Relaxed structures: F-43m GaSb(110) on Fm-3m Na2O(110)

3 cells of GaSb(110) on 4 of Na2O(110), with [1-1-2] along [1-10]; the film is strained by +3.2% and +3.2% in the plane and −1.6% along its normal. The learned potential PET-MAD placed the film on the substrate, for up to three pairs of terminations. DFT then relaxed up to 6 Å on each side of the interface, with the rest of the substrate held and the rest of the film rigid, and the same atoms of each slab alone.

The interface (33 Ga, 80 Na, 40 O and 33 Sb atoms), relaxed in r2SCAN+rVV10:
186
Lattice="7.723 0 0 0 10.922 0 0 0 56" pbc="T T F"
Na 0.003 1.464 7.4
Na 3.864 1.464 7.4
Na 0.002 3.99 7.403
Na 3.864 3.99 7.403
Na 0.003 6.925 7.4
Na 3.864 6.925 7.4
Na 0.002 9.451 7.403
Na 3.864 9.451 7.403
O 1.933 2.729 7.555
O 5.794 2.729 7.555
O 1.933 8.19 7.555
O 5.794 8.19 7.555
O 0 -0.001 9.291
O 3.862 -0.001 9.291
O 0 5.46 9.291
O 3.862 5.46 9.291
Na 1.932 1.36 9.377
Na 5.793 1.36 9.377
Na 1.931 4.098 9.375
Na 5.792 4.098 9.375
Na 1.932 6.821 9.377
Na 5.793 6.821 9.377
Na 1.931 9.559 9.375
Na 5.792 9.559 9.375
Na 0 1.367 11.286
Na 3.862 1.367 11.286
O 1.932 2.73 11.304
O 5.794 2.73 11.304
Na 0 4.093 11.287
Na 3.861 4.093 11.287
Na 0 6.829 11.286
Na 3.862 6.829 11.286
O 1.932 8.191 11.304
O 5.794 8.191 11.304
Na 0 9.554 11.287
Na 3.861 9.554 11.287
O 0 0 13.206
O 3.862 0 13.206
Na 1.931 1.365 13.206
Na 5.792 1.365 13.206
Na 1.931 4.096 13.206
Na 5.792 4.096 13.206
O 0 5.461 13.206
O 3.862 5.461 13.206
Na 1.931 6.826 13.206
Na 5.792 6.826 13.206
Na 1.931 9.557 13.206
Na 5.792 9.557 13.206
Na 0 1.365 15.137
Na 3.862 1.365 15.137
O 1.931 2.731 15.137
O 5.792 2.731 15.137
Na 0 4.096 15.137
Na 3.862 4.096 15.137
Na 0 6.826 15.137
Na 3.862 6.826 15.137
O 1.931 8.192 15.137
O 5.792 8.192 15.137
Na 0 9.557 15.137
Na 3.862 9.557 15.137
O 0 0 17.068
O 3.862 0 17.068
Na 1.931 1.365 17.068
Na 5.792 1.365 17.068
Na 1.931 4.096 17.068
Na 5.792 4.096 17.068
O 0 5.461 17.068
O 3.862 5.461 17.068
Na 1.931 6.826 17.068
Na 5.792 6.826 17.068
Na 1.931 9.557 17.068
Na 5.792 9.557 17.068
Na 0 1.365 18.998
Na 3.862 1.365 18.998
O 1.931 2.731 18.998
O 5.792 2.731 18.998
Na 0 4.096 18.998
Na 3.862 4.096 18.998
Na 0 6.826 18.998
Na 3.862 6.826 18.998
O 1.931 8.192 18.998
O 5.792 8.192 18.998
Na 0 9.557 18.998
Na 3.862 9.557 18.998
O 0.006 0.006 20.833
Na 2 1.366 20.936
Na 1.98 4.102 20.932
Na 5.852 4.104 20.931
O 3.887 5.443 20.85
Na 5.81 6.841 20.917
Na 1.941 9.541 20.918
O 3.834 0.017 21.032
Na 5.77 1.369 20.982
O 0.003 5.441 21.029
Na 1.871 6.803 20.952
Na 5.683 9.587 20.966
Na 0.122 1.327 22.692
Na 4 4.029 22.722
Na 3.905 6.806 22.703
Na 7.663 9.527 22.652
O 1.825 8.084 22.844
O 5.93 2.767 22.933
Na 0.167 3.995 22.877
O 5.635 8.288 22.897
O 2.046 2.708 22.984
Na 3.855 1.287 23.106
Na 7.509 6.966 23.051
Na 3.605 9.478 23.065
O 4.027 5.388 24.441
O 7.648 10.869 24.376
Na 2.078 6.498 24.549
Na 5.813 9.753 24.75
Na 6.341 1.647 24.842
Na 1.331 9.239 24.936
Na 5.984 4.59 24.98
Na 1.562 1.162 25.124
Na 2.802 3.724 25.093
Na 5.284 7.111 25.11
O 3.338 10.682 25.139
O 7.537 6.619 25.32
Ga 0.435 6.529 27.045
Ga 3.413 10.276 26.953
Sb 0.514 3.813 27.168
Sb 3.015 7.636 27.179
Sb 5.803 0.311 27.447
Ga 5.925 2.822 27.936
Sb 1.899 0.27 29.125
Sb 6.897 7.571 29.197
Ga 4.308 6.822 29.302
Ga 1.766 2.917 29.362
Sb 4.206 4.104 29.364
Ga 7.142 10.241 29.454
Sb 5.676 0.298 31.429
Ga 5.67 3.014 31.401
Sb 0.482 3.966 31.421
Ga 0.492 6.674 31.355
Ga 3.11 10.328 31.355
Sb 3.036 7.626 31.452
Sb 1.786 0.312 33.528
Ga 1.816 3.022 33.528
Sb 4.361 3.953 33.528
Ga 4.39 6.663 33.528
Sb 6.935 7.594 33.528
Ga 6.965 10.304 33.528
Sb 5.648 0.312 35.655
Ga 5.678 3.022 35.655
Sb 0.499 3.953 35.655
Ga 0.529 6.663 35.655
Sb 3.074 7.594 35.655
Ga 3.103 10.304 35.655
Sb 1.786 0.312 37.781
Ga 1.816 3.022 37.782
Sb 4.361 3.953 37.781
Ga 4.39 6.663 37.782
Sb 6.935 7.594 37.781
Ga 6.965 10.304 37.782
Sb 5.648 0.312 39.908
Ga 5.678 3.022 39.908
Sb 0.499 3.953 39.908
Ga 0.529 6.663 39.908
Sb 3.074 7.594 39.908
Ga 3.103 10.304 39.908
Sb 1.786 0.312 42.034
Ga 1.816 3.022 42.035
Sb 4.361 3.953 42.034
Ga 4.39 6.663 42.035
Sb 6.935 7.594 42.034
Ga 6.965 10.304 42.035
Sb 5.662 0.305 44.17
Ga 5.685 3.02 44.159
Sb 0.513 3.945 44.17
Ga 0.536 6.66 44.159
Sb 3.087 7.586 44.17
Ga 3.11 10.301 44.159
Sb 1.761 0.332 46.274
Sb 4.335 3.973 46.274
Sb 6.91 7.613 46.274
Ga 1.796 3.039 46.356
Ga 4.371 6.679 46.356
Ga 6.945 10.32 46.356
Ga 6.034 2.755 47.878
Ga 0.885 6.396 47.878
Ga 3.459 10.036 47.878
Sb 5.783 0.204 48.623
Sb 0.634 3.845 48.623
Sb 3.209 7.485 48.623

The strained slab of F-43m GaSb(110) alone (33 Ga and 33 Sb atoms), relaxed in r2SCAN+rVV10:
66
Lattice="7.723 0 0 0 10.922 0 0 0 35.84" pbc="T T F"
Sb 5.789 0.21 7.101
Sb 0.641 3.85 7.099
Sb 3.214 7.49 7.1
Ga 6.046 2.759 7.838
Ga 0.896 6.399 7.837
Ga 3.471 10.04 7.838
Sb 1.764 0.33 9.433
Ga 1.8 3.033 9.365
Sb 4.339 3.97 9.433
Ga 4.374 6.674 9.365
Sb 6.913 7.611 9.433
Ga 6.949 10.315 9.366
Sb 5.675 0.3 11.533
Ga 5.695 3.014 11.547
Sb 0.527 3.941 11.532
Ga 0.546 6.655 11.547
Sb 3.101 7.581 11.532
Ga 3.12 10.295 11.547
Sb 1.801 0.306 13.667
Ga 1.831 3.016 13.667
Sb 4.375 3.947 13.667
Ga 4.405 6.657 13.667
Sb 6.95 7.587 13.667
Ga 6.979 10.297 13.667
Sb 5.662 0.306 15.794
Ga 5.692 3.016 15.794
Sb 0.514 3.947 15.794
Ga 0.543 6.657 15.794
Sb 3.088 7.587 15.794
Ga 3.118 10.297 15.794
Sb 1.801 0.306 17.92
Ga 1.831 3.016 17.92
Sb 4.375 3.947 17.92
Ga 4.405 6.657 17.92
Sb 6.95 7.587 17.92
Ga 6.979 10.297 17.92
Sb 5.662 0.306 20.047
Ga 5.692 3.016 20.047
Sb 0.514 3.947 20.047
Ga 0.543 6.657 20.047
Sb 3.088 7.587 20.047
Ga 3.118 10.297 20.047
Sb 1.801 0.306 22.173
Ga 1.831 3.016 22.174
Sb 4.375 3.947 22.173
Ga 4.405 6.657 22.174
Sb 6.95 7.587 22.173
Ga 6.979 10.297 22.174
Sb 5.676 0.298 24.309
Ga 5.699 3.013 24.298
Sb 0.528 3.939 24.309
Ga 0.551 6.654 24.298
Sb 3.102 7.58 24.309
Ga 3.125 10.295 24.298
Sb 1.776 0.326 26.413
Sb 4.35 3.966 26.413
Sb 6.925 7.607 26.413
Ga 1.811 3.032 26.495
Ga 4.385 6.673 26.495
Ga 6.96 10.313 26.495
Ga 6.048 2.749 28.016
Ga 0.9 6.389 28.016
Ga 3.474 10.03 28.016
Sb 5.798 0.198 28.762
Sb 0.649 3.838 28.762
Sb 3.223 7.479 28.762
